Relaxed structures from a DFT study of these cases, among others:
- a parallel bilayer of GaSe-type AlTe on InSe in AbbA BccB stacking; sites lettered from the bottom, anions in capitals, strained to a common lattice
- a parallel bilayer of GaSe-type AlTe on InSe in AbbA CaaC stacking; sites lettered from the bottom, anions in capitals, strained to a common lattice
- a parallel bilayer of GaSe-type AlTe on InSe midway between AbbA BccB and AbbA CaaC stacking; sites lettered from the bottom, anions in capitals, strained to a common lattice
- a parallel bilayer of GaSe-type AlTe on InSe in AbbA AbbA stacking; sites lettered from the bottom, anions in capitals, strained to a common lattice
- a parallel bilayer of GaSe-type AlTe on InSe sliding from AbbA BccB to AbbA CaaC stacking; sites lettered from the bottom, anions in capitals, strained to a common lattice
- a parallel bilayer of GaSe-type AlTe on InSe with its upper layer shifted 1/6 of the cell's long diagonal from AbbA AbbA stacking; sites lettered from the bottom, anions in capitals, strained to a common lattice
- a parallel bilayer of GaSe-type AlTe on InSe with its upper layer shifted 5/12 of the cell's long diagonal from AbbA AbbA stacking; sites lettered from the bottom, anions in capitals, strained to a common lattice
- a parallel bilayer of GaSe-type AlTe on InSe with its upper layer shifted 7/12 of the cell's long diagonal from AbbA AbbA stacking; sites lettered from the bottom, anions in capitals, strained to a common lattice

They can include metastable forms, forms that only their symmetry keeps from distorting, and reference structures, such as a clean host or a free molecule. Many lattices were held, and may come from another functional.

A free-standing sheet (2 Al and 2 Te atoms), relaxed in r2SCAN+rVV10:
4
Lattice="3.5559 -2.0387 0 3.5559 2.0387 0 0 0 20" pbc="T T F"
Te 0.003 0 7.456
Al 2.368 0 8.719
Al 2.368 0 11.281
Te 0.003 0 12.544

A free-standing sheet (2 Al and 2 Te atoms), relaxed in r2SCAN+rVV10:
4
Lattice="3.5008 -2.0212 0 3.5008 2.0212 0 0 0 20" pbc="T T F"
Te 0 0 7.433
Al 2.334 0 8.719
Al 2.334 0 11.281
Te 0 0 12.567

A free-standing sheet (2 Al, 2 In, 2 Se and 2 Te atoms), relaxed in r2SCAN+rVV10:
8
Lattice="3.5008 -2.0212 0 3.5008 2.0212 0 0 0 28" pbc="T T F"
Se 0 0 6.726
In 2.334 0 7.985
In 2.334 0 10.775
Se 0 0 12.037
Te 0 0 16.139
Al 2.334 0 17.426
Al 2.334 0 19.988
Te 0 0 21.274

A free-standing sheet (2 Al, 2 In, 2 Se and 2 Te atoms), relaxed in r2SCAN+rVV10 with the layers' lateral shift held:
8
Lattice="3.5008 -2.0212 0 3.5008 2.0212 0 0 0 28" pbc="T T F"
Se 0.022 0 6.888
In 2.356 0 8.147
In 2.314 0 10.937
Se 6.977 0 12.199
Te 1.186 0 15.977
Al 3.514 0 17.264
Al 3.485 0 19.826
Te 1.151 0 21.111

A free-standing sheet (2 Al, 2 In, 2 Se and 2 Te atoms), relaxed in r2SCAN+rVV10:
8
Lattice="3.5008 -2.0212 0 3.5008 2.0212 0 0 0 28" pbc="T T F"
Se 0 0 7.103
In 2.334 0 8.362
In 2.334 0 11.152
Se 0 0 12.413
Te 2.334 0 15.764
Al 4.668 0 17.049
Al 4.668 0 19.61
Te 2.334 0 20.896

A free-standing sheet (2 Al, 2 In, 2 Se and 2 Te atoms), relaxed in r2SCAN+rVV10 with the layers' lateral shift held:
8
Lattice="3.5008 -2.0212 0 3.5008 2.0212 0 0 0 28" pbc="T T F"
Se 6.989 0 7.066
In 2.32 0 8.325
In 2.347 0 11.116
Se 0.013 0 12.377
Te 2.909 0 15.8
Al 5.246 0 17.085
Al 5.258 0 19.647
Te 2.924 0 20.933

A free-standing sheet (2 Al, 2 In, 2 Se and 2 Te atoms), relaxed in r2SCAN+rVV10 with the layers' lateral shift held:
8
Lattice="3.5008 -2.0212 0 3.5008 2.0212 0 0 0 28" pbc="T T F"
Se 6.997 0 7.032
In 2.329 0 8.292
In 2.34 0 11.082
Se 0.003 0 12.343
Te 3.501 0 15.833
Al 5.837 0 17.119
Al 5.833 0 19.681
Te 3.5 0 20.967

A free-standing sheet (2 Al, 2 In, 2 Se and 2 Te atoms), relaxed in r2SCAN+rVV10 with the layers' lateral shift held:
8
Lattice="3.5008 -2.0212 0 3.5008 2.0212 0 0 0 28" pbc="T T F"
Se 0.006 0 7.064
In 2.34 0 8.323
In 2.33 0 11.113
Se 6.993 0 12.375
Te 4.093 0 15.802
Al 6.426 0 17.088
Al 6.41 0 19.65
Te 4.076 0 20.936

A free-standing sheet (2 Al, 2 In, 2 Se and 2 Te atoms), relaxed in r2SCAN+rVV10:
8
Lattice="3.5008 -2.0212 0 3.5008 2.0212 0 0 0 28" pbc="T T F"
Se 0 0 7.099
In 2.334 0 8.358
In 2.334 0 11.149
Se 0 0 12.41
Te 4.668 0 15.766
Al 0 0 17.053
Al 0 0 19.614
Te 4.668 0 20.9

A free-standing sheet (2 Al, 2 In, 2 Se and 2 Te atoms), relaxed in r2SCAN+rVV10 with the layers' lateral shift held:
8
Lattice="3.5008 -2.0212 0 3.5008 2.0212 0 0 0 28" pbc="T T F"
Se 6.983 0 6.885
In 2.315 0 8.144
In 2.35 0 10.934
Se 0.022 0 12.197
Te 5.816 0 15.98
Al 1.153 0 17.267
Al 1.183 0 19.829
Te 5.851 0 21.114

A free-standing sheet (2 Al and 2 Te atoms), relaxed in rev-vdW-DF2:
4
Lattice="3.5639 -2.0433 0 3.5639 2.0433 0 0 0 20" pbc="T T F"
Te 0.003 0 7.432
Al 2.373 0 8.717
Al 2.373 0 11.283
Te 0.003 0 12.568

A free-standing sheet (2 In and 2 Se atoms), relaxed in rev-vdW-DF2:
4
Lattice="3.518 -2.0311 0 3.518 2.0311 0 0 0 20" pbc="T T F"
Se 0 0 7.314
In 2.345 0 8.598
In 2.345 0 11.402
Se 0 0 12.686

A free-standing sheet (2 Al and 2 Te atoms), relaxed in rev-vdW-DF2:
4
Lattice="3.518 -2.0311 0 3.518 2.0311 0 0 0 20" pbc="T T F"
Te 0 0 7.414
Al 2.345 0 8.717
Al 2.345 0 11.283
Te 0 0 12.586

A free-standing sheet (2 Al, 2 In, 2 Se and 2 Te atoms), relaxed in rev-vdW-DF2:
8
Lattice="3.518 -2.0311 0 3.518 2.0311 0 0 0 28" pbc="T T F"
Se 0 0 6.736
In 2.345 0 8.02
In 2.345 0 10.825
Se 0 0 12.115
Te 0 0 16.089
Al 2.345 0 17.394
Al 2.345 0 19.96
Te 0 0 21.263

A free-standing sheet (2 Al, 2 In, 2 Se and 2 Te atoms), relaxed in rev-vdW-DF2 with the layers' lateral shift held:
8
Lattice="3.518 -2.0311 0 3.518 2.0311 0 0 0 28" pbc="T T F"
Se 0.026 0 6.895
In 2.371 0 8.179
In 2.322 0 10.984
Se 7.007 0 12.274
Te 1.195 0 15.93
Al 3.534 0 17.235
Al 3.499 0 19.801
Te 1.153 0 21.104

A free-standing sheet (2 Al, 2 In, 2 Se and 2 Te atoms), relaxed in rev-vdW-DF2:
8
Lattice="3.518 -2.0311 0 3.518 2.0311 0 0 0 28" pbc="T T F"
Se 0 0 7.109
In 2.345 0 8.392
In 2.345 0 11.198
Se 0 0 12.488
Te 2.345 0 15.718
Al 4.691 0 17.02
Al 4.691 0 19.586
Te 2.345 0 20.889

A free-standing sheet (2 Al, 2 In, 2 Se and 2 Te atoms), relaxed in rev-vdW-DF2 with the layers' lateral shift held:
8
Lattice="3.518 -2.0311 0 3.518 2.0311 0 0 0 28" pbc="T T F"
Se 7.021 0 7.072
In 2.329 0 8.355
In 2.361 0 11.161
Se 0.016 0 12.451
Te 2.922 0 15.754
Al 5.271 0 17.057
Al 5.284 0 19.624
Te 2.939 0 20.927

A free-standing sheet (2 Al, 2 In, 2 Se and 2 Te atoms), relaxed in rev-vdW-DF2 with the layers' lateral shift held:
8
Lattice="3.518 -2.0311 0 3.518 2.0311 0 0 0 28" pbc="T T F"
Se 7.03 0 7.042
In 2.339 0 8.325
In 2.353 0 11.132
Se 0.004 0 12.421
Te 3.519 0 15.783
Al 5.866 0 17.087
Al 5.861 0 19.654
Te 3.516 0 20.957

A free-standing sheet (2 Al, 2 In, 2 Se and 2 Te atoms), relaxed in rev-vdW-DF2 with the layers' lateral shift held:
8
Lattice="3.518 -2.0311 0 3.518 2.0311 0 0 0 28" pbc="T T F"
Se 0.007 0 7.071
In 2.352 0 8.355
In 2.342 0 11.161
Se 7.026 0 12.451
Te 4.115 0 15.754
Al 6.46 0 17.058
Al 6.439 0 19.624
Te 4.094 0 20.928

A free-standing sheet (2 Al, 2 In, 2 Se and 2 Te atoms), relaxed in rev-vdW-DF2:
8
Lattice="3.518 -2.0311 0 3.518 2.0311 0 0 0 28" pbc="T T F"
Se 0 0 7.111
In 2.345 0 8.395
In 2.345 0 11.202
Se 0 0 12.491
Te 4.691 0 15.713
Al 0 0 17.018
Al 0 0 19.584
Te 4.691 0 20.888

A free-standing sheet (2 Al, 2 In, 2 Se and 2 Te atoms), relaxed in rev-vdW-DF2 with the layers' lateral shift held:
8
Lattice="3.518 -2.0311 0 3.518 2.0311 0 0 0 28" pbc="T T F"
Se 7.015 0 6.893
In 2.324 0 8.177
In 2.363 0 10.983
Se 0.025 0 12.273
Te 5.84 0 15.932
Al 1.155 0 17.236
Al 1.193 0 19.802
Te 5.884 0 21.105

A free-standing sheet (2 Al and 2 Te atoms), relaxed in optB86b-vdW:
4
Lattice="3.5583 -2.0401 0 3.5583 2.0401 0 0 0 20" pbc="T T F"
Te 0.003 0 7.43
Al 2.37 0 8.717
Al 2.37 0 11.283
Te 0.003 0 12.57

A free-standing sheet (2 In and 2 Se atoms), relaxed in optB86b-vdW:
4
Lattice="3.5097 -2.0263 0 3.5097 2.0263 0 0 0 20" pbc="T T F"
Se 0 0 7.313
In 2.34 0 8.601
In 2.34 0 11.399
Se 0 0 12.687

A free-standing sheet (2 Al and 2 Te atoms), relaxed in optB86b-vdW:
4
Lattice="3.5097 -2.0263 0 3.5097 2.0263 0 0 0 20" pbc="T T F"
Te 0 0 7.41
Al 2.34 0 8.717
Al 2.34 0 11.283
Te 0 0 12.59

A free-standing sheet (2 Al, 2 In, 2 Se and 2 Te atoms), relaxed in optB86b-vdW:
8
Lattice="3.5097 -2.0263 0 3.5097 2.0263 0 0 0 28" pbc="T T F"
Se 0 0 6.736
In 2.34 0 8.023
In 2.34 0 10.823
Se 0 0 12.116
Te 0 0 16.081
Al 2.34 0 17.39
Al 2.34 0 19.956
Te 0 0 21.263

A free-standing sheet (2 Al, 2 In, 2 Se and 2 Te atoms), relaxed in optB86b-vdW with the layers' lateral shift held:
8
Lattice="3.5097 -2.0263 0 3.5097 2.0263 0 0 0 28" pbc="T T F"
Se 0.028 0 6.894
In 2.368 0 8.181
In 2.315 0 10.981
Se 6.988 0 12.274
Te 1.193 0 15.924
Al 3.527 0 17.232
Al 3.49 0 19.798
Te 1.149 0 21.105

A free-standing sheet (2 Al, 2 In, 2 Se and 2 Te atoms), relaxed in optB86b-vdW:
8
Lattice="3.5097 -2.0263 0 3.5097 2.0263 0 0 0 28" pbc="T T F"
Se 0 0 7.105
In 2.34 0 8.392
In 2.34 0 11.193
Se 0 0 12.486
Te 2.34 0 15.714
Al 4.68 0 17.02
Al 4.68 0 19.586
Te 2.34 0 20.893

A free-standing sheet (2 Al, 2 In, 2 Se and 2 Te atoms), relaxed in optB86b-vdW with the layers' lateral shift held:
8
Lattice="3.5097 -2.0263 0 3.5097 2.0263 0 0 0 28" pbc="T T F"
Se 7.004 0 7.069
In 2.324 0 8.356
In 2.355 0 11.156
Se 0.016 0 12.449
Te 2.915 0 15.75
Al 5.259 0 17.057
Al 5.272 0 19.623
Te 2.933 0 20.93

A free-standing sheet (2 Al, 2 In, 2 Se and 2 Te atoms), relaxed in optB86b-vdW with the layers' lateral shift held:
8
Lattice="3.5097 -2.0263 0 3.5097 2.0263 0 0 0 28" pbc="T T F"
Se 7.013 0 7.037
In 2.333 0 8.324
In 2.348 0 11.124
Se 0.005 0 12.417
Te 3.511 0 15.781
Al 5.852 0 17.089
Al 5.847 0 19.655
Te 3.508 0 20.962

A free-standing sheet (2 Al, 2 In, 2 Se and 2 Te atoms), relaxed in optB86b-vdW with the layers' lateral shift held:
8
Lattice="3.5097 -2.0263 0 3.5097 2.0263 0 0 0 28" pbc="T T F"
Se 0.007 0 7.068
In 2.347 0 8.355
In 2.336 0 11.156
Se 7.01 0 12.448
Te 4.106 0 15.75
Al 6.445 0 17.058
Al 6.424 0 19.624
Te 4.084 0 20.931

A free-standing sheet (2 Al, 2 In, 2 Se and 2 Te atoms), relaxed in optB86b-vdW:
8
Lattice="3.5097 -2.0263 0 3.5097 2.0263 0 0 0 28" pbc="T T F"
Se 0 0 7.105
In 2.34 0 8.392
In 2.34 0 11.194
Se 0 0 12.486
Te 4.68 0 15.712
Al 0 0 17.021
Al 0 0 19.586
Te 4.68 0 20.894

A free-standing sheet (2 Al, 2 In, 2 Se and 2 Te atoms), relaxed in optB86b-vdW with the layers' lateral shift held:
8
Lattice="3.5097 -2.0263 0 3.5097 2.0263 0 0 0 28" pbc="T T F"
Se 6.997 0 6.892
In 2.317 0 8.18
In 2.359 0 10.979
Se 0.027 0 12.272
Te 5.825 0 15.925
Al 1.151 0 17.234
Al 1.191 0 19.8
Te 5.871 0 21.107

A free-standing sheet (2 Al and 2 Te atoms), relaxed in LDA with the lattice free:
4
Lattice="3.4856 -2.0124 0 3.4856 2.0124 0 0 0 20" pbc="T T F"
Te 0 0 7.445
Al 2.324 0 8.728
Al 2.324 0 11.272
Te 0 0 12.555

A free-standing sheet (2 Al and 2 Te atoms), relaxed in LDA:
4
Lattice="3.51 -2.0124 0 3.51 2.0124 0 0 0 20" pbc="T T F"
Te 0.003 0 7.452
Al 2.337 0 8.728
Al 2.337 0 11.272
Te 0.003 0 12.548

A free-standing sheet (2 In and 2 Se atoms), relaxed in LDA:
4
Lattice="3.4544 -1.9944 0 3.4544 1.9944 0 0 0 20" pbc="T T F"
Se 0 0 7.368
In 2.303 0 8.629
In 2.303 0 11.371
Se 0 0 12.632

A free-standing sheet (2 Al and 2 Te atoms), relaxed in LDA:
4
Lattice="3.4544 -1.9944 0 3.4544 1.9944 0 0 0 20" pbc="T T F"
Te 0 0 7.427
Al 2.303 0 8.728
Al 2.303 0 11.272
Te 0 0 12.573

A free-standing sheet (2 Al, 2 In, 2 Se and 2 Te atoms), relaxed in LDA:
8
Lattice="3.4544 -1.9944 0 3.4544 1.9944 0 0 0 28" pbc="T T F"
Se 0 0 6.831
In 2.303 0 8.092
In 2.303 0 10.836
Se 0 0 12.102
Te 0 0 16.019
Al 2.303 0 17.322
Al 2.303 0 19.868
Te 0 0 21.168

A free-standing sheet (2 Al, 2 In, 2 Se and 2 Te atoms), relaxed in LDA with the layers' lateral shift held:
8
Lattice="3.4544 -1.9944 0 3.4544 1.9944 0 0 0 28" pbc="T T F"
Se 0.02 0 6.996
In 2.323 0 8.257
In 2.285 0 11.001
Se 6.887 0 12.268
Te 1.169 0 15.855
Al 3.467 0 17.157
Al 3.44 0 19.703
Te 1.136 0 21.003

A free-standing sheet (2 Al, 2 In, 2 Se and 2 Te atoms), relaxed in LDA:
8
Lattice="3.4544 -1.9944 0 3.4544 1.9944 0 0 0 28" pbc="T T F"
Se 0 0 7.241
In 2.303 0 8.5
In 2.303 0 11.245
Se 0 0 12.514
Te 2.303 0 15.61
Al 4.606 0 16.912
Al 4.606 0 19.458
Te 2.303 0 20.758

A free-standing sheet (2 Al, 2 In, 2 Se and 2 Te atoms), relaxed in LDA with the layers' lateral shift held:
8
Lattice="3.4544 -1.9944 0 3.4544 1.9944 0 0 0 28" pbc="T T F"
Se 6.893 0 7.199
In 2.287 0 8.458
In 2.319 0 11.203
Se 0.016 0 12.471
Te 2.869 0 15.652
Al 5.176 0 16.954
Al 5.189 0 19.5
Te 2.887 0 20.8

A free-standing sheet (2 Al, 2 In, 2 Se and 2 Te atoms), relaxed in LDA with the layers' lateral shift held:
8
Lattice="3.4544 -1.9944 0 3.4544 1.9944 0 0 0 28" pbc="T T F"
Se 6.901 0 7.165
In 2.294 0 8.425
In 2.313 0 11.169
Se 0.007 0 12.438
Te 3.456 0 15.685
Al 5.76 0 16.988
Al 5.755 0 19.534
Te 3.452 0 20.834

A free-standing sheet (2 Al, 2 In, 2 Se and 2 Te atoms), relaxed in LDA with the layers' lateral shift held:
8
Lattice="3.4544 -1.9944 0 3.4544 1.9944 0 0 0 28" pbc="T T F"
Se 0.005 0 7.198
In 2.308 0 8.458
In 2.3 0 11.204
Se 6.901 0 12.472
Te 4.042 0 15.651
Al 6.344 0 16.955
Al 6.322 0 19.5
Te 4.019 0 20.8

A free-standing sheet (2 Al, 2 In, 2 Se and 2 Te atoms), relaxed in LDA:
8
Lattice="3.4544 -1.9944 0 3.4544 1.9944 0 0 0 28" pbc="T T F"
Se 0 0 7.242
In 2.303 0 8.502
In 2.303 0 11.248
Se 0 0 12.516
Te 4.606 0 15.606
Al 0 0 16.91
Al 0 0 19.456
Te 4.606 0 20.756

A free-standing sheet (2 Al, 2 In, 2 Se and 2 Te atoms), relaxed in LDA with the layers' lateral shift held:
8
Lattice="3.4544 -1.9944 0 3.4544 1.9944 0 0 0 28" pbc="T T F"
Se 6.894 0 6.993
In 2.288 0 8.254
In 2.315 0 10.998
Se 0.017 0 12.265
Te 5.74 0 15.857
Al 1.137 0 17.16
Al 1.167 0 19.705
Te 5.774 0 21.006

A free-standing sheet (2 Al, 2 In, 2 Se and 2 Te atoms), relaxed in r2SCAN+rVV10 with the layers' lateral shift held:
8
Lattice="3.5008 -2.0212 0 3.5008 2.0212 0 0 0 28" pbc="T T F"
Se 3.497 1.997 6.977
In 2.33 -0.025 8.236
In 2.339 0.021 11.026
Se 3.504 -1.994 12.288
Te 3.501 0.484 15.889
Al 5.836 0.49 17.176
Al 5.834 0.523 19.737
Te 3.5 0.524 21.023
